Relaxed structures from a DFT study of an As dangling bond (backed by two Ga and one Al) near the interface of Al2O3 on As-terminated GaAs(001)

They can include metastable forms and reference structures, such as a clean host or a free molecule. Learned potentials proposed many of the starting structures, and made any amorphous part.

A reaction's end (Al56As56FGa48H4O78, net moment 1 μB), relaxed in r2SCAN:
243
Lattice="11.3358 0 0 0 11.3358 0 -0.0883 -0.3394 31.3893" pbc="T T T"
As 10.055 4.011 0.156
As 3.554 3.582 0.302
As 0.79 0.416 0.37
As 1.645 7.107 0.376
As 7.343 7.403 0.39
As 10.242 10.025 0.568
As 4.756 10.197 0.741
As 6.476 0.616 0.934
Ga 8.465 5.487 1.497
Ga 11.178 2.526 1.708
Ga 2.691 5.361 1.738
Ga 5.303 2.722 1.771
Ga 0.037 8.137 1.864
Ga 5.734 8.226 1.948
Ga 2.684 11.077 1.901
Ga 8.489 10.949 2.081
As 7.021 4.022 3.015
As 1.294 3.924 3.19
As 4.168 6.784 3.175
As 9.829 6.764 3.168
As 4.071 1.212 3.312
As 9.848 1.197 3.296
As 1.389 9.575 3.32
As 7.059 9.58 3.479
Ga 8.359 2.634 4.599
Ga 11.226 5.341 4.603
Ga 5.627 5.387 4.554
Ga 2.686 2.607 4.719
Ga 2.798 8.141 4.692
Ga 8.503 8.127 4.746
Ga 5.557 11.095 4.699
Ga 11.291 11.053 4.672
As 4.199 4.003 6.038
As 1.336 6.733 6.049
As 1.332 1.128 6.112
As 7.007 1.176 6.055
As 9.809 3.97 6.06
As 7.012 6.738 6.083
As 4.174 9.619 6.081
As 9.893 9.62 6.087
Ga 11.226 2.535 7.487
Ga 5.585 2.573 7.471
Ga 2.772 5.369 7.49
Ga 8.42 5.352 7.515
Ga 5.609 8.204 7.476
Ga 11.298 8.18 7.477
Ga 2.761 11.032 7.51
Ga 8.434 11.05 7.46
As 4.198 1.131 8.886
As 9.837 1.11 8.908
As 1.342 3.936 8.887
As 7.004 3.941 8.917
As 4.186 6.799 8.896
As 9.859 6.784 8.885
As 1.356 9.587 8.902
As 7.03 9.621 8.881
Ga 2.769 2.526 10.311
Ga 8.419 2.522 10.328
Ga 5.606 5.388 10.311
Ga 11.259 5.353 10.301
Ga 2.773 8.194 10.336
Ga 8.444 8.191 10.303
Ga 11.256 10.989 10.301
Ga 5.628 11.058 10.3
As 1.355 1.064 11.681
As 4.195 3.974 11.706
As 9.807 3.977 11.721
As 1.353 6.738 11.723
As 7.047 6.772 11.737
As 4.206 9.642 11.698
As 9.834 9.588 11.74
As 7.049 1.096 11.762
Ga 11.218 2.475 13.015
Ga 5.651 2.596 13.108
Ga 11.228 8.113 13.117
Ga 5.647 8.248 13.086
Ga 2.799 11.036 13.145
Ga 2.771 5.34 13.169
Ga 8.412 5.359 13.245
Ga 8.457 11 13.218
As 1.331 3.788 14.431
As 9.923 1.109 14.537
As 4.227 1.216 14.485
As 4.262 6.836 14.504
As 1.352 9.517 14.457
As 7.007 9.561 14.621
As 7.004 3.912 14.681
As 9.877 6.749 14.665
Ga 11.199 5.052 15.897
Ga 2.8 8.201 15.918
Ga 0.085 10.995 15.902
Ga 5.635 11.16 15.9
Ga 2.766 2.517 15.995
Ga 5.461 5.331 16.026
Ga 8.505 2.446 16.072
Ga 8.515 8.24 16.124
As 1.881 6.09 17.001
As 3.684 10.216 17.144
As 9.558 10.16 17.144
As 1.828 0.624 17.396
As 3.665 4.371 17.437
As 7.018 1.041 17.536
As 10.121 3.58 17.481
As 7.052 6.677 17.495
H 5.92 2.126 17.712
H 1.383 6.319 18.412
Al 8.703 5.19 18.582
Al 10.041 9.821 19.404
Al 4.249 10.237 19.489
O 9.751 6.087 19.676
Al 6.402 7.373 19.711
O 10.907 8.306 19.935
O 5.071 8.705 19.994
O 5.32 0.26 20.081
O 8.197 4.314 20.142
O 8.408 10.106 20.104
O 2.739 1.965 20.248
O 2.244 7.461 20.213
O 2.581 10.283 20.156
Al 7.276 0.102 20.286
Al 1.488 0.544 20.393
O 5.495 3.219 20.402
O 5.14 6.23 20.434
Al 1.201 9.043 20.373
O 0.072 10.626 20.4
O 8.268 1.575 20.551
Al 4.455 1.769 20.557
O 0.269 1.936 20.605
O 0.366 4.601 20.604
Al 3.95 7.522 20.686
Al 7.26 3.043 20.808
O 2.857 4.657 20.801
Al 1.557 5.882 20.772
O 7.754 7.717 20.777
Al 1.547 3.242 20.93
Al 9.898 4.732 20.914
Al 9.603 7.394 20.902
Al 4.61 4.669 21.115
Al 9.992 1.637 21.284
Al 7.878 9.207 21.85
O 9.704 3.246 22.066
O 9.616 8.873 22.125
O 1.081 9.019 22.149
O 7.212 10.893 22.104
O 9.74 6.03 22.156
O 1.798 0.588 22.261
O 4.419 1.672 22.328
O 3.775 7.685 22.419
Al 10.949 10.085 22.362
O 10.149 0.362 22.477
O 1.327 6.338 22.489
O 7.032 2.88 22.585
O 4.889 4.488 22.826
O 1.499 3.419 22.879
O 4.161 10.211 22.927
Al 3.43 0.36 23.001
Al 2.084 7.874 23.003
O 6.684 8.493 23.146
Al 4.943 8.772 23.256
Al 5.467 2.585 23.427
Al 8.583 3.048 23.431
Al 1.375 1.768 23.543
Al 7.524 0.199 23.734
Al 1.33 5.039 23.697
Al 9.543 5.913 23.883
O 8.656 1.516 24.216
O 11.222 10.284 24.163
O 6.025 0.908 24.349
O 8.514 4.491 24.392
O 8.756 7.369 24.436
Al 10.058 0.359 24.488
O 2.768 1.103 24.478
O 2.827 5.596 24.516
O 8.667 10.38 24.531
O -0.011 1.733 24.565
Al 4.654 5.028 24.557
O 11.106 5.357 24.623
O 2.074 8.429 24.664
Al 6.75 7.638 24.798
O 4.976 3.289 24.935
O 4.924 8.2 24.925
O 6.31 5.906 25.001
Al 9.121 8.857 25.328
Al 0.791 9.473 25.377
Al 3.494 8.974 25.811
Al 7.536 4.914 25.883
O 4.275 10.564 25.94
Al 5.631 0.342 25.983
Al 2.88 0.503 26.16
O 7.557 8.515 26.224
Al -0.001 1.909 26.33
Al 2.804 6.036 26.293
O 10.744 8.703 26.262
O 1.934 10.303 26.366
O 10.316 0.447 26.473
O 4.194 5.023 26.458
Al 10.798 5.103 26.468
Al 4.767 3.369 26.713
O 8.976 5.645 26.668
O 4.476 1.49 26.824
O 1.711 1.798 26.808
O 10.611 3.393 26.845
O 1.226 5.521 26.809
O 7.005 0.042 26.921
O 6.584 3.808 26.961
O 3.18 7.659 26.981
Al 7.67 8.359 27.95
Al 11.104 8.631 28.083
Al 10.31 0.261 28.245
O 3.796 3.122 28.418
O 10.675 5.383 28.37
O 7.323 6.709 28.425
Al 1.723 2.297 28.543
O 9.376 8.631 28.532
Al 6.944 0.102 28.636
Al 8.913 5.743 28.575
O 1.016 7.521 28.632
Al 4.464 1.38 28.727
O 11.159 1.741 28.697
Al 6.882 3.553 28.715
Al 1.113 5.627 28.652
O 0.189 10.294 28.654
Al 10.533 3.514 28.811
Al 2.934 7.663 28.798
O 8.585 3.962 28.865
O 5.137 -0.258 28.992
O 6.273 1.91 28.989
O 8.794 -0.005 29.126
O 2.664 0.866 29.087
O 1.077 3.835 29.068
O 2.901 5.828 29.051
O 7.085 9.507 29.196
O 4.792 7.768 29.319
O 2.91 9.416 29.345
O 5.699 4.813 29.421
Al 3.933 4.451 29.631
Al 1.73 10.723 29.555
Al 6.085 6.558 29.721
Al 4.716 9.53 29.732
Al 8.774 9.675 29.923
F 9.295 6.422 30.092
H 6.771 0.422 30.866
H 0.562 5.849 31.037

A reaction's end (Al56As56FGa48H4O78, net moment 1 μB), relaxed in r2SCAN:
243
Lattice="11.3358 0 0 0 11.3358 0 -0.0883 -0.3394 31.3893" pbc="T T T"
As 9.671 3.449 0.017
H 8.184 8.013 0.17
As 3.615 3.603 0.303
As 0.88 0.411 0.377
As 7.162 6.931 0.493
As 2.205 7.519 0.589
As 10.335 10.041 0.562
As 4.831 10.162 0.762
As 6.566 0.623 0.914
Ga 8.711 5.144 1.51
Ga 11.223 2.566 1.612
Ga 2.791 5.436 1.704
Ga 5.385 2.717 1.754
Ga 0.24 8.132 1.835
Ga 2.745 11.029 1.925
Ga 5.78 8.26 2.048
Ga 8.608 11.023 2.072
As 1.367 3.953 3.116
As 7.092 3.971 3.065
As 9.945 6.735 3.061
As 4.28 6.759 3.244
As 4.141 1.208 3.288
As 9.98 1.223 3.309
As 1.44 9.599 3.393
As 7.206 9.597 3.458
Ga 8.447 2.591 4.62
Ga 11.31 5.333 4.568
Ga 5.747 5.37 4.611
Ga 2.754 2.631 4.67
Ga 2.875 8.143 4.713
Ga 8.63 8.095 4.699
Ga 0.021 11.083 4.724
Ga 5.635 11.09 4.676
As 4.267 3.99 6.038
As 9.888 3.975 6.05
As 1.403 6.721 6.045
As 7.079 1.149 6.062
As 1.423 1.165 6.117
As 7.132 6.75 6.088
As 4.261 9.623 6.081
As 9.966 9.601 6.091
Ga 5.649 2.556 7.468
Ga 11.301 2.55 7.489
Ga 8.512 5.349 7.523
Ga 2.838 5.359 7.488
Ga 0.036 8.169 7.48
Ga 5.695 8.204 7.472
Ga 2.84 11.045 7.503
Ga 8.497 11.023 7.466
As 4.265 1.13 8.898
As 9.903 1.107 8.894
As 1.407 3.941 8.9
As 7.069 3.938 8.905
As 4.256 6.797 8.884
As 9.934 6.783 8.899
As 1.426 9.592 8.891
As 7.093 9.615 8.899
Ga 2.827 2.523 10.317
Ga 8.479 2.515 10.319
Ga -0.013 5.351 10.315
Ga 5.666 5.381 10.303
Ga 2.836 8.193 10.325
Ga 8.506 8.183 10.311
Ga -0.02 10.987 10.293
Ga 5.686 11.053 10.311
As 1.405 1.062 11.682
As 4.249 3.976 11.707
As 9.858 3.972 11.721
As 1.411 6.745 11.725
As 7.099 6.765 11.737
As 4.256 9.639 11.701
As 9.889 9.591 11.739
As 7.105 1.099 11.763
Ga 11.263 2.469 13.018
Ga 5.698 2.593 13.11
Ga 11.275 8.112 13.117
Ga 5.694 8.24 13.083
Ga 2.841 11.031 13.145
Ga 2.818 5.339 13.17
Ga 8.458 5.351 13.247
Ga 8.505 11 13.219
As 1.369 3.791 14.433
As 9.963 1.11 14.545
As 4.266 1.214 14.483
As 4.302 6.836 14.502
As 1.39 9.517 14.46
As 7.045 9.562 14.615
As 7.044 3.912 14.686
As 9.915 6.75 14.666
Ga 11.232 5.053 15.901
Ga 2.836 8.197 15.916
Ga 0.118 10.991 15.905
Ga 5.665 11.154 15.898
Ga 2.802 2.515 15.992
Ga 5.493 5.33 16.024
Ga 8.536 2.444 16.079
Ga 8.54 8.24 16.122
As 1.919 6.086 17.001
As 3.71 10.211 17.145
As 9.583 10.159 17.142
As 1.857 0.624 17.393
As 3.701 4.366 17.436
As 7.038 1.038 17.536
As 10.134 3.598 17.492
As 7.052 6.696 17.499
H 5.939 2.124 17.703
H 1.432 6.323 18.413
Al 8.689 5.2 18.579
Al 10.023 9.816 19.406
Al 4.232 10.235 19.495
O 9.72 6.097 19.689
Al 6.382 7.373 19.721
O 10.887 8.306 19.954
O 5.051 8.705 20.014
O 5.3 0.265 20.077
O 8.165 4.316 20.13
O 8.391 10.103 20.106
O 2.71 1.974 20.243
O 2.222 7.469 20.231
O 2.56 10.287 20.155
Al 7.254 0.098 20.281
Al 1.464 0.552 20.379
O 5.455 3.224 20.394
O 5.116 6.231 20.443
Al 1.181 9.049 20.383
O 0.049 10.63 20.399
O 8.239 1.576 20.54
Al 4.424 1.769 20.551
O 0.241 1.942 20.584
O 0.333 4.612 20.609
Al 3.928 7.524 20.706
Al 7.222 3.041 20.783
O 2.821 4.667 20.788
Al 1.524 5.892 20.782
O 7.728 7.719 20.796
Al 1.515 3.251 20.921
Al 9.866 4.737 20.916
Al 9.578 7.399 20.919
Al 4.571 4.67 21.11
Al 9.967 1.636 21.259
Al 7.853 9.209 21.864
O 9.673 3.242 22.044
O 9.592 8.879 22.143
O 7.185 10.893 22.105
O 1.757 0.594 22.248
O 9.712 6.031 22.17
O 1.057 9.03 22.159
O 4.378 1.665 22.321
O 3.75 7.676 22.443
Al 10.925 10.101 22.362
O 10.115 0.374 22.469
O 1.293 6.344 22.502
O 6.979 2.866 22.56
O 4.818 4.489 22.828
O 1.465 3.43 22.87
O 4.134 10.209 22.91
Al 3.386 0.351 22.99
Al 2.054 7.88 23.015
O 6.66 8.501 23.168
Al 4.919 8.778 23.268
Al 5.413 2.59 23.415
Al 8.54 3.026 23.383
Al 1.336 1.777 23.532
Al 7.483 0.196 23.738
Al 1.266 5.04 23.707
Al 9.49 5.905 23.895
O 8.611 1.518 24.208
O 11.2 10.32 24.159
O 8.43 4.477 24.316
O 5.987 0.908 24.358
O 8.7 7.367 24.448
Al 10.028 0.384 24.488
O 2.721 1.09 24.465
O -0.059 1.787 24.546
O 8.631 10.383 24.546
Al 4.547 5.03 24.564
O 11.047 5.346 24.647
O 2.73 5.593 24.575
O 2.045 8.46 24.668
Al 6.715 7.629 24.821
O 4.897 3.287 24.921
O 4.908 8.214 24.941
O 6.224 5.898 24.989
Al 9.077 8.859 25.336
Al 0.756 9.499 25.375
Al 7.423 4.827 25.778
Al 3.465 8.957 25.818
O 4.214 10.56 25.929
Al 5.582 0.324 25.985
Al 2.825 0.506 26.152
Al -0.036 1.976 26.316
O 7.548 8.479 26.291
O 10.696 8.733 26.26
O 10.295 0.497 26.44
Al 2.702 6.008 26.389
O 1.87 10.324 26.396
O 4.113 5.002 26.473
Al 10.775 5.109 26.51
O 8.859 5.58 26.554
Al 4.676 3.345 26.697
O 4.428 1.475 26.821
O 1.685 1.846 26.761
O 6.943 -0.002 26.938
O 10.553 3.421 26.905
O 6.501 3.775 26.928
O 1.109 5.591 26.927
O 3.15 7.654 26.985
Al 7.707 8.419 28.026
Al 11.102 8.678 28.07
Al 10.32 0.322 28.2
Al 8.755 5.602 28.322
O 3.713 3.112 28.404
O 10.482 5.47 28.446
Al 1.716 2.339 28.5
O 7.432 6.765 28.596
O 1.002 7.615 28.642
O 9.408 8.634 28.61
O 0.152 10.34 28.645
Al 6.909 0.114 28.655
Al 4.409 1.357 28.724
O 11.197 1.746 28.688
Al 6.753 3.537 28.702
Al 2.877 7.686 28.793
O 8.408 4 28.885
Al 0.96 5.719 28.928
O 5.113 -0.275 29.009
O 2.63 0.873 29.046
O 6.19 1.899 28.981
Al 10.552 3.505 28.991
O 1.042 3.857 29.037
O 8.799 0.082 29.058
O 2.852 5.872 29.057
O 5.596 4.841 29.334
O 4.815 7.8 29.281
O 2.894 9.44 29.334
O 7.162 9.557 29.286
Al 1.704 10.742 29.534
Al 3.828 4.469 29.597
Al 6.011 6.54 29.679
Al 4.661 9.537 29.759
Al 8.88 9.835 29.902
F 0.473 5.862 30.58
H 6.87 0.435 30.849

A reaction's end (Al56As56FGa48H4O78, net moment 1 μB), relaxed in r2SCAN:
243
Lattice="11.3358 0 0 0 11.3358 0 -0.0883 -0.3394 31.3893" pbc="T T T"
As 10.082 4.043 0.17
As 3.578 3.564 0.285
H 11.193 5.19 0.342
As 1.188 6.644 0.265
As 0.793 0.418 0.366
As 7.325 7.39 0.397
As 10.247 10.021 0.553
As 4.758 10.194 0.738
As 6.479 0.603 0.937
Ga 8.421 5.472 1.516
Ga 11.188 2.515 1.718
Ga 2.649 5.316 1.71
Ga 5.299 2.7 1.774
Ga 0.001 8.082 1.806
Ga 5.714 8.213 1.944
Ga 2.68 11.064 1.894
Ga 8.485 10.924 2.075
As 7.003 3.999 3.023
As 4.124 6.765 3.134
As 1.295 3.888 3.211
As 9.8 6.747 3.175
As 4.061 1.193 3.313
As 9.837 1.182 3.283
As 1.375 9.521 3.264
As 7.047 9.56 3.476
Ga 5.59 5.37 4.532
Ga 8.35 2.613 4.601
Ga 11.213 5.324 4.596
Ga 11.28 11.015 4.635
Ga 2.682 2.578 4.734
Ga 2.776 8.116 4.673
Ga 5.548 11.076 4.696
Ga 8.486 8.108 4.752
As 4.189 3.986 6.039
As 1.322 6.716 6.044
As 1.315 1.088 6.097
As 6.997 1.158 6.053
As 9.8 3.951 6.055
As 6.983 6.717 6.069
As 4.156 9.596 6.066
As 9.884 9.604 6.078
Ga 11.217 2.51 7.475
Ga 5.579 2.559 7.47
Ga 8.403 5.336 7.503
Ga 2.759 5.355 7.486
Ga 5.592 8.187 7.468
Ga 11.287 8.166 7.471
Ga 2.749 11.008 7.502
Ga 8.428 11.035 7.456
As 4.186 1.115 8.876
As 9.828 1.095 8.905
As 1.331 3.916 8.877
As 6.996 3.927 8.915
As 4.174 6.785 8.893
As 9.845 6.77 8.874
As 1.346 9.569 8.9
As 7.019 9.605 8.871
Ga 2.761 2.512 10.305
Ga 8.414 2.511 10.325
Ga 11.249 5.339 10.29
Ga 5.599 5.378 10.307
Ga 2.764 8.181 10.334
Ga 8.435 8.18 10.296
Ga 5.62 11.046 10.293
Ga 11.249 10.976 10.298
As 1.349 1.053 11.677
As 4.187 3.963 11.701
As 9.8 3.967 11.717
As 1.344 6.725 11.717
As 7.04 6.763 11.733
As 4.2 9.632 11.693
As 9.826 9.577 11.735
As 7.042 1.085 11.756
Ga 11.214 2.468 13.011
Ga 5.647 2.588 13.103
Ga 11.224 8.104 13.113
Ga 5.644 8.242 13.083
Ga 2.796 11.028 13.142
Ga 2.766 5.331 13.165
Ga 8.408 5.353 13.242
Ga 8.452 10.994 13.214
As 1.327 3.782 14.428
As 9.919 1.104 14.534
As 4.225 1.21 14.481
As 4.258 6.83 14.499
As 1.349 9.509 14.454
As 7.004 9.556 14.618
As 7.001 3.907 14.678
As 9.874 6.743 14.661
Ga 11.198 5.048 15.896
Ga 2.799 8.197 15.916
Ga 0.084 10.991 15.898
Ga 5.634 11.156 15.898
Ga 2.765 2.513 15.99
Ga 5.461 5.328 16.024
Ga 8.505 2.446 16.071
Ga 8.515 8.237 16.121
As 1.881 6.086 17
As 3.684 10.214 17.144
As 9.558 10.158 17.14
As 1.828 0.623 17.392
As 3.665 4.367 17.433
As 7.018 1.041 17.533
As 10.119 3.582 17.483
As 7.055 6.678 17.493
H 5.92 2.127 17.709
H 1.385 6.317 18.411
Al 8.713 5.203 18.586
Al 10.052 9.835 19.401
Al 4.26 10.254 19.487
O 9.764 6.101 19.677
Al 6.417 7.388 19.709
O 10.92 8.322 19.931
O 5.086 8.722 19.991
O 5.328 0.278 20.079
O 8.207 4.336 20.149
O 8.421 10.127 20.104
O 2.75 1.982 20.244
O 2.256 7.477 20.209
O 2.592 10.3 20.156
Al 7.286 0.122 20.282
Al 1.498 0.562 20.39
O 5.507 3.239 20.404
O 5.153 6.247 20.432
Al 1.213 9.06 20.369
O 0.083 10.643 20.395
O 8.277 1.596 20.549
Al 4.466 1.789 20.556
O 0.28 1.955 20.604
O 0.38 4.619 20.606
Al 3.963 7.539 20.68
Al 7.271 3.064 20.813
O 2.872 4.674 20.799
Al 1.572 5.899 20.774
O 7.771 7.735 20.77
Al 1.56 3.26 20.93
Al 9.913 4.751 20.919
Al 9.619 7.411 20.903
Al 4.623 4.689 21.119
Al 10.003 1.658 21.282
Al 7.895 9.229 21.843
O 9.717 3.265 22.067
O 9.631 8.893 22.122
O 1.092 9.037 22.144
O 7.225 10.914 22.102
O 9.763 6.05 22.162
O 1.811 0.607 22.259
O 4.43 1.695 22.327
O 3.79 7.705 22.413
Al 10.963 10.107 22.36
O 10.16 0.382 22.474
O 1.349 6.356 22.492
O 7.045 2.905 22.589
O 4.901 4.514 22.831
O 1.515 3.44 22.878
O 4.18 10.231 22.92
Al 3.443 0.379 22.998
Al 2.1 7.897 22.997
O 6.705 8.509 23.136
Al 4.965 8.792 23.242
Al 5.478 2.606 23.428
Al 8.597 3.071 23.433
Al 1.39 1.789 23.542
Al 7.54 0.22 23.731
Al 1.347 5.058 23.702
Al 9.572 5.933 23.893
O 8.669 1.538 24.215
O 11.241 10.312 24.158
O 6.039 0.93 24.345
O 8.539 4.513 24.397
O 8.775 7.389 24.435
Al 10.074 0.384 24.487
O 2.781 1.119 24.476
O 2.836 5.609 24.534
O 8.684 10.401 24.528
O 0.002 1.761 24.562
Al 4.669 5.05 24.565
O 11.135 5.387 24.641
O 2.094 8.464 24.653
Al 6.772 7.655 24.791
O 4.979 3.307 24.934
O 4.948 8.222 24.911
O 6.33 5.925 25.005
Al 9.137 8.879 25.325
Al 0.81 9.501 25.372
Al 3.519 8.991 25.789
Al 7.562 4.938 25.889
O 4.287 10.584 25.932
Al 5.644 0.362 25.978
Al 2.892 0.524 26.159
O 7.573 8.536 26.22
Al 0.016 1.94 26.329
Al 2.81 6.039 26.314
O 10.762 8.729 26.254
O 1.945 10.328 26.371
O 10.331 0.477 26.465
O 4.214 5.042 26.468
Al 10.835 5.138 26.499
Al 4.782 3.385 26.712
O 9.002 5.672 26.676
O 4.491 1.507 26.825
O 1.73 1.827 26.803
O 7.018 0.06 26.915
O 10.636 3.424 26.852
O 1.244 5.551 26.87
O 6.601 3.823 26.953
O 3.208 7.677 26.956
Al 7.688 8.374 27.945
Al 11.125 8.659 28.072
Al 10.327 0.29 28.235
O 3.798 3.139 28.416
O 10.687 5.407 28.403
O 7.336 6.727 28.42
Al 1.749 2.329 28.54
O 9.397 8.645 28.525
Al 6.957 0.121 28.629
Al 8.925 5.757 28.583
O 1.052 7.575 28.628
O 0.199 10.322 28.648
Al 4.476 1.398 28.728
O 11.178 1.762 28.688
Al 6.898 3.568 28.707
Al 10.55 3.531 28.812
Al 1.117 5.675 28.766
Al 2.966 7.694 28.751
O 8.597 3.976 28.852
O 5.151 -0.241 28.989
O 6.285 1.927 28.986
O 8.811 0.023 29.115
O 2.676 0.88 29.078
O 1.093 3.852 29.095
O 2.941 5.874 29.072
O 7.11 9.529 29.192
O 4.817 7.798 29.295
O 5.713 4.826 29.41
O 2.923 9.427 29.363
Al 1.741 10.743 29.546
Al 3.949 4.471 29.63
Al 6.094 6.573 29.708
Al 4.734 9.55 29.731
Al 8.799 9.705 29.903
F 9.274 6.424 30.115
H 6.765 0.421 30.868

A reaction's end (Al56As56FGa48H4O78, net moment 1 μB), relaxed in r2SCAN:
243
Lattice="11.3358 0 0 0 11.3358 0 -0.0883 -0.3394 31.3893" pbc="T T T"
As 10.03 3.982 0.132
As 3.555 3.588 0.303
As 7.408 7.406 0.321
As 0.812 0.423 0.358
As 1.834 7.241 0.499
As 10.266 10.033 0.554
As 4.784 10.204 0.73
As 6.5 0.629 0.918
Ga 8.49 5.484 1.473
Ga 11.191 2.535 1.693
Ga 5.32 2.731 1.759
Ga 2.747 5.347 1.776
Ga 0.041 8.169 1.88
Ga 5.805 8.24 1.906
Ga 2.712 11.09 1.883
Ga 8.515 10.965 2.071
As 7.038 4.035 3
As 1.304 3.931 3.187
As 4.217 6.825 3.164
As 9.846 6.765 3.155
As 4.093 1.223 3.302
As 9.871 1.209 3.288
As 1.427 9.591 3.32
As 7.088 9.596 3.467
Ga 5.654 5.396 4.549
Ga 8.38 2.648 4.587
Ga 11.248 5.355 4.602
Ga 2.709 2.615 4.71
Ga 8.528 8.142 4.735
Ga 2.832 8.157 4.694
Ga 5.581 11.108 4.687
Ga 11.309 11.068 4.669
As 7.029 1.19 6.044
As 4.218 4.017 6.028
As 1.362 6.748 6.04
As 1.355 1.14 6.105
As 9.828 3.983 6.053
As 7.037 6.753 6.074
As 4.202 9.637 6.079
As 9.917 9.629 6.08
Ga 11.246 2.548 7.48
Ga 5.605 2.586 7.462
Ga 2.792 5.381 7.485
Ga 8.44 5.365 7.511
Ga -0.014 8.192 7.472
Ga 5.632 8.217 7.472
Ga 2.783 11.046 7.507
Ga 8.455 11.064 7.452
As 4.218 1.147 8.879
As 9.856 1.122 8.9
As 1.361 3.949 8.88
As 7.022 3.954 8.91
As 4.206 6.812 8.889
As 9.88 6.797 8.878
As 1.377 9.6 8.896
As 7.052 9.635 8.874
Ga 2.787 2.539 10.306
Ga 8.437 2.534 10.322
Ga 5.624 5.401 10.306
Ga 11.277 5.365 10.296
Ga 2.792 8.206 10.331
Ga 8.464 8.204 10.297
Ga 11.274 11.001 10.296
Ga 5.646 11.071 10.295
As 1.372 1.077 11.674
As 4.211 3.988 11.7
As 9.823 3.989 11.714
As 1.37 6.751 11.717
As 7.064 6.786 11.729
As 9.851 9.601 11.734
As 4.223 9.656 11.691
As 7.066 1.109 11.755
Ga 11.232 2.486 13.01
Ga 5.666 2.608 13.103
Ga 11.243 8.125 13.112
Ga 5.664 8.261 13.08
Ga 2.814 11.049 13.139
Ga 2.787 5.353 13.165
Ga 8.427 5.372 13.24
Ga 8.472 11.012 13.214
As 1.344 3.802 14.424
As 9.937 1.121 14.533
As 4.24 1.229 14.478
As 4.278 6.849 14.496
As 1.367 9.53 14.45
As 7.021 9.574 14.616
As 7.018 3.926 14.674
As 9.889 6.763 14.659
Ga 5.647 -0.162 15.895
Ga 11.211 5.066 15.891
Ga 2.816 8.215 15.911
Ga 0.098 11.005 15.898
Ga 2.778 2.53 15.989
Ga 5.475 5.344 16.022
Ga 8.517 2.459 16.067
Ga 8.526 8.252 16.124
As 1.893 6.106 16.99
As 3.697 10.228 17.14
As 9.57 10.172 17.141
As 1.84 0.636 17.388
As 3.676 4.385 17.429
As 7.026 1.059 17.529
As 10.132 3.594 17.475
As 7.062 6.687 17.495
H 5.929 2.145 17.697
H 1.401 6.345 18.399
Al 8.709 5.195 18.586
Al 10.039 9.825 19.405
Al 4.248 10.243 19.49
O 9.753 6.089 19.684
Al 6.4 7.377 19.712
O 10.902 8.31 19.934
O 5.067 8.708 19.992
O 5.32 0.269 20.077
O 8.198 4.316 20.14
O 8.404 10.111 20.099
O 2.577 10.284 20.149
O 2.734 1.968 20.246
O 2.239 7.46 20.215
Al 7.273 0.106 20.294
Al 1.484 0.548 20.396
O 5.491 3.229 20.405
O 5.137 6.235 20.435
Al 1.197 9.044 20.371
O 0.071 10.629 20.396
O 8.262 1.58 20.555
Al 4.452 1.778 20.556
O 0.264 1.94 20.607
O 0.365 4.604 20.61
Al 3.945 7.527 20.687
Al 7.257 3.05 20.812
O 2.855 4.658 20.803
Al 1.557 5.882 20.786
O 7.753 7.72 20.776
Al 1.544 3.244 20.936
Al 9.897 4.736 20.925
Al 9.602 7.397 20.909
Al 4.607 4.677 21.125
Al 9.988 1.642 21.288
Al 7.875 9.208 21.853
O 9.698 3.25 22.071
O 9.613 8.876 22.124
O 1.078 9.02 22.147
O 7.207 10.894 22.103
O 9.742 6.033 22.167
O 1.796 0.589 22.259
O 4.412 1.683 22.326
O 3.77 7.688 22.42
Al 10.947 10.085 22.364
O 10.147 0.361 22.475
O 1.33 6.337 22.501
O 7.023 2.892 22.587
O 4.878 4.502 22.837
O 1.496 3.422 22.884
O 4.173 10.217 22.899
Al 3.431 0.361 22.996
Al 2.08 7.877 23.007
O 6.683 8.492 23.142
Al 4.943 8.776 23.251
Al 5.454 2.6 23.428
Al 8.574 3.055 23.435
Al 1.373 1.768 23.544
Al 7.515 0.204 23.732
Al 1.322 5.04 23.715
Al 9.546 5.911 23.899
O 8.649 1.519 24.21
O 11.215 10.28 24.163
O 6.015 0.915 24.343
O 8.507 4.495 24.396
O 8.751 7.37 24.434
Al 10.051 0.359 24.482
O 2.765 1.094 24.473
O 8.66 10.382 24.519
O -0.017 1.73 24.559
Al 4.637 5.037 24.577
O 11.108 5.367 24.645
O 2.806 5.591 24.552
O 2.072 8.445 24.663
Al 6.75 7.635 24.796
O 4.946 3.29 24.935
O 4.925 8.201 24.918
O 6.3 5.907 25.012
Al 9.117 8.863 25.319
Al 0.785 9.477 25.385
Al 3.495 8.96 25.807
Al 7.532 4.917 25.894
O 4.263 10.557 25.925
Al 5.62 0.337 25.972
Al 2.87 0.495 26.153
O 7.557 8.528 26.215
Al -0.013 1.908 26.327
Al 2.774 6.013 26.342
O 10.732 8.71 26.267
O 1.921 10.305 26.382
O 10.301 0.444 26.457
O 4.182 5.017 26.482
Al 10.804 5.121 26.509
Al 4.754 3.361 26.713
O 8.97 5.644 26.677
O 4.465 1.48 26.818
O 1.704 1.791 26.793
O 10.613 3.399 26.835
O 6.997 0.038 26.906
O 1.201 5.546 26.889
O 6.569 3.795 26.952
O 3.183 7.652 26.978
Al 7.666 8.334 27.936
Al 11.098 8.623 28.084
Al 10.293 0.249 28.228
O 3.792 3.109 28.42
O 10.639 5.376 28.408
O 7.267 6.69 28.359
Al 1.715 2.286 28.524
Al 6.936 0.083 28.62
Al 8.877 5.711 28.602
O 9.372 8.574 28.559
O 0.17 10.291 28.65
Al 4.458 1.366 28.714
O 11.142 1.722 28.671
Al 6.875 3.524 28.702
O 1.027 7.56 28.651
Al 10.524 3.498 28.781
O 8.58 3.894 28.825
Al 1.062 5.641 28.818
Al 2.931 7.666 28.783
O 5.133 -0.271 28.978
O 6.261 1.888 28.983
O 8.785 -0.035 29.116
O 2.658 0.859 29.075
O 1.063 3.8 29.053
O 2.902 5.84 29.087
O 7.077 9.489 29.18
O 4.787 7.762 29.32
O 2.916 9.419 29.339
O 5.698 4.793 29.425
Al 1.724 10.715 29.527
Al 3.926 4.45 29.618
Al 6.078 6.544 29.685
Al 4.718 9.521 29.72
Al 8.761 9.647 29.92
H 9.068 6.27 30.086
F 0.687 5.876 30.642
H 6.79 0.443 30.851
